Relaxed surfaces of DyIr3B2 (P6/mmm)

Miller indices refer to the conventional cell with roughly a = 5.4 Å, c = 3.1 Å. A slab's termination, or an adsorbate's site, needn't be the most stable one. Unless it was free, the lattice is the bulk crystal's, which may come from another functional.

A (11-21) slab with C added as an adsorbate (16 B, 1 C, 8 Dy and 24 Ir atoms), relaxed in RPBE with the first 25 atoms held:
49
Lattice="8.3803 0 0 0 9.4943 0 0 0 23.6326" pbc="T T F"
Ir 8.092 0 6.889
B 5.045 2.832 7.308
B 5.045 6.663 7.308
Dy 4.678 0 7.354
B 0.89 1.725 7.4
B 0.89 7.769 7.4
Dy 0.203 4.747 7.519
Ir 7.048 2.283 7.627
Ir 2.986 2.455 7.613
Ir 2.986 7.039 7.613
Ir 7.048 7.211 7.627
Ir 5.729 4.747 8.121
Ir 1.914 0 8.53
B 3.039 1.657 9.502
Ir 0.925 2.405 9.515
B 7.209 3.28 9.526
B 7.209 6.215 9.526
Ir 0.925 7.089 9.515
B 3.039 7.838 9.502
Ir 5.141 2.432 9.577
Dy 2.891 4.747 9.606
Ir 5.141 7.062 9.577
Dy 7.092 0 9.675
Ir 4.178 0 10.484
Ir 0.033 4.747 10.649
Ir 7.413 2.336 11.532
Dy 5.485 4.715 11.483
Ir 7.443 7.161 11.546
Dy 1.321 9.469 11.491
B 5.34 1.519 11.621
Ir 3.233 2.347 11.565
B 1.152 3.106 11.645
B 1.194 6.371 11.642
Ir 3.295 7.146 11.618
B 5.395 8.053 11.617
Ir 2.28 4.736 12.569
Ir 6.854 9.481 12.961
Ir 1.113 2.22 13.507
Ir 5.554 7.039 13.505
Ir 1.224 7.251 13.51
Ir 5.55 2.394 13.576
Dy 3.958 9.464 13.62
Dy 7.937 4.768 13.748
B 7.502 1.879 13.822
B 3.264 6.543 13.763
B 7.54 7.603 13.81
Ir 4.382 4.845 14.257
B 2.764 2.683 14.487
C 4.179 2.966 14.851

A (11-21) slab with C added as an adsorbate (16 B, 1 C, 8 Dy and 24 Ir atoms), relaxed in RPBE with the first 25 atoms held:
49
Lattice="8.3803 0 0 0 9.4943 0 0 0 23.6326" pbc="T T F"
Ir 8.092 0 6.889
B 5.045 2.832 7.308
B 5.045 6.663 7.308
Dy 4.678 0 7.354
B 0.89 1.725 7.4
B 0.89 7.769 7.4
Dy 0.203 4.747 7.519
Ir 7.048 2.283 7.627
Ir 2.986 2.455 7.613
Ir 2.986 7.039 7.613
Ir 7.048 7.211 7.627
Ir 5.729 4.747 8.121
Ir 1.914 0 8.53
B 3.039 1.657 9.502
Ir 0.925 2.405 9.515
B 7.209 3.28 9.526
B 7.209 6.215 9.526
Ir 0.925 7.089 9.515
B 3.039 7.838 9.502
Ir 5.141 2.432 9.577
Dy 2.891 4.747 9.606
Ir 5.141 7.062 9.577
Dy 7.092 0 9.675
Ir 4.178 0 10.484
Ir 0.033 4.747 10.649
Dy 1.324 0 11.406
Dy 5.493 4.747 11.473
B 5.333 1.541 11.605
Ir 7.507 2.338 11.581
Ir 3.238 2.365 11.609
Ir 3.238 7.129 11.609
Ir 7.507 7.157 11.581
B 5.333 7.953 11.605
B 1.157 3.102 11.701
B 1.157 6.392 11.701
Ir 6.635 0 12.747
Ir 2.218 4.747 12.702
Ir 5.556 2.5 13.495
Ir 5.556 6.995 13.495
Ir 1.326 1.863 13.603
Ir 1.326 7.632 13.603
Dy 3.95 0 13.699
B 3.296 3.012 13.736
Dy 7.927 4.747 13.744
B 3.296 6.482 13.736
B 7.515 1.794 13.759
B 7.515 7.7 13.759
C 1.409 0 14.062
Ir 4.467 4.747 14.244

A (11-21) slab (16 B, 8 Dy and 24 Ir atoms), relaxed in RPBE with the first 25 atoms held:
48
Lattice="8.3803 0 0 0 9.4943 0 0 0 23.6326" pbc="T T F"
Ir 8.092 0 6.889
B 5.045 2.832 7.308
B 5.045 6.663 7.308
Dy 4.678 0 7.354
B 0.89 1.725 7.4
B 0.89 7.769 7.4
Dy 0.203 4.747 7.519
Ir 7.048 2.283 7.627
Ir 2.986 2.455 7.613
Ir 2.986 7.039 7.613
Ir 7.048 7.211 7.627
Ir 5.729 4.747 8.121
Ir 1.914 0 8.53
B 3.039 1.657 9.502
Ir 0.925 2.405 9.515
B 7.209 3.28 9.526
B 7.209 6.215 9.526
Ir 0.925 7.089 9.515
B 3.039 7.838 9.502
Ir 5.141 2.432 9.577
Dy 2.891 4.747 9.606
Ir 5.141 7.062 9.577
Dy 7.092 0 9.675
Ir 4.178 0 10.484
Ir 0.033 4.747 10.649
Dy 1.322 0 11.53
Dy 5.5 4.747 11.456
B 5.384 1.469 11.606
Ir 3.287 2.344 11.618
Ir 7.452 2.315 11.558
B 1.172 3.091 11.632
B 1.173 6.403 11.632
Ir 3.286 7.152 11.618
Ir 7.452 7.18 11.557
B 5.385 8.028 11.606
Ir 2.295 4.747 12.608
Ir 6.857 0 13.01
Ir 1.225 2.291 13.521
Ir 5.544 2.465 13.506
Ir 5.543 7.029 13.505
Ir 1.224 7.202 13.521
Dy 4.005 0.001 13.616
B 3.324 3.02 13.733
B 3.324 6.473 13.731
B 7.547 1.916 13.824
Dy 7.912 4.747 13.778
B 7.547 7.578 13.824
Ir 4.499 4.747 14.247

A (11-21) slab with CH3 added as an adsorbate (16 B, 1 C, 8 Dy, 3 H and 24 Ir atoms), relaxed in RPBE with the first 25 atoms held:
52
Lattice="8.3803 0 0 0 9.4943 0 0 0 23.6326" pbc="T T F"
Ir 8.092 0 6.889
B 5.045 2.832 7.308
B 5.045 6.663 7.308
Dy 4.678 0 7.354
B 0.89 1.725 7.4
B 0.89 7.769 7.4
Dy 0.203 4.747 7.519
Ir 7.048 2.283 7.627
Ir 2.986 2.455 7.613
Ir 2.986 7.039 7.613
Ir 7.048 7.211 7.627
Ir 5.729 4.747 8.121
Ir 1.914 0 8.53
B 3.039 1.657 9.502
Ir 0.925 2.405 9.515
B 7.209 3.28 9.526
B 7.209 6.215 9.526
Ir 0.925 7.089 9.515
B 3.039 7.838 9.502
Ir 5.141 2.432 9.577
Dy 2.891 4.747 9.606
Ir 5.141 7.062 9.577
Dy 7.092 0 9.675
Ir 4.178 0 10.484
Ir 0.033 4.747 10.649
Dy 1.324 0 11.519
Dy 5.503 4.747 11.454
B 5.389 1.439 11.589
Ir 7.463 2.318 11.558
Ir 3.287 2.355 11.619
B 1.173 3.089 11.624
B 1.173 6.406 11.624
Ir 3.287 7.139 11.619
Ir 7.463 7.177 11.558
B 5.389 8.055 11.588
Ir 2.311 4.747 12.662
Ir 6.894 0 13.01
Ir 1.213 2.316 13.521
Ir 5.528 2.408 13.468
Ir 5.528 7.086 13.469
Ir 1.214 7.178 13.521
Dy 3.985 0 13.601
B 3.372 3.082 13.712
B 3.371 6.413 13.713
B 7.558 1.899 13.806
B 7.558 7.596 13.805
Dy 7.793 4.747 13.901
Ir 4.589 4.747 14.35
C 5.968 4.747 16.001
H 6.591 3.837 16.114
H 6.596 5.655 16.111
H 5.314 4.751 16.888

A (11-21) slab with CH3 added as an adsorbate (16 B, 1 C, 8 Dy, 3 H and 24 Ir atoms), relaxed in RPBE with the first 25 atoms held:
52
Lattice="8.3803 0 0 0 9.4943 0 0 0 23.6326" pbc="T T F"
Ir 8.092 0 6.889
B 5.045 2.832 7.308
B 5.045 6.663 7.308
Dy 4.678 0 7.354
B 0.89 1.725 7.4
B 0.89 7.769 7.4
Dy 0.203 4.747 7.519
Ir 7.048 2.283 7.627
Ir 2.986 2.455 7.613
Ir 2.986 7.039 7.613
Ir 7.048 7.211 7.627
Ir 5.729 4.747 8.121
Ir 1.914 0 8.53
B 3.039 1.657 9.502
Ir 0.925 2.405 9.515
B 7.209 3.28 9.526
B 7.209 6.215 9.526
Ir 0.925 7.089 9.515
B 3.039 7.838 9.502
Ir 5.141 2.432 9.577
Dy 2.891 4.747 9.606
Ir 5.141 7.062 9.577
Dy 7.092 0 9.675
Ir 4.178 0 10.484
Ir 0.033 4.747 10.649
Dy 1.284 0.01 11.543
Dy 5.498 4.73 11.452
B 5.344 1.54 11.596
Ir 7.495 2.34 11.63
Ir 3.234 2.359 11.573
B 1.168 6.382 11.642
Ir 3.271 7.161 11.615
Ir 7.447 7.168 11.551
B 5.347 7.97 11.591
B 1.137 3.091 11.682
Ir 2.329 4.746 12.583
Ir 6.73 0.005 12.841
Ir 5.547 2.486 13.491
Ir 5.545 7.032 13.497
Ir 1.227 7.223 13.521
Dy 3.948 0.022 13.597
Ir 1.439 2.23 13.601
Dy 7.953 4.788 13.69
B 3.311 6.487 13.746
B 3.4 2.965 13.802
B 7.54 7.648 13.787
B 7.47 1.73 13.981
Ir 4.511 4.77 14.229
C 8.323 1.641 15.365
H 1.115 1.772 15.424
H 8.238 0.619 15.758
H 7.979 2.359 16.123
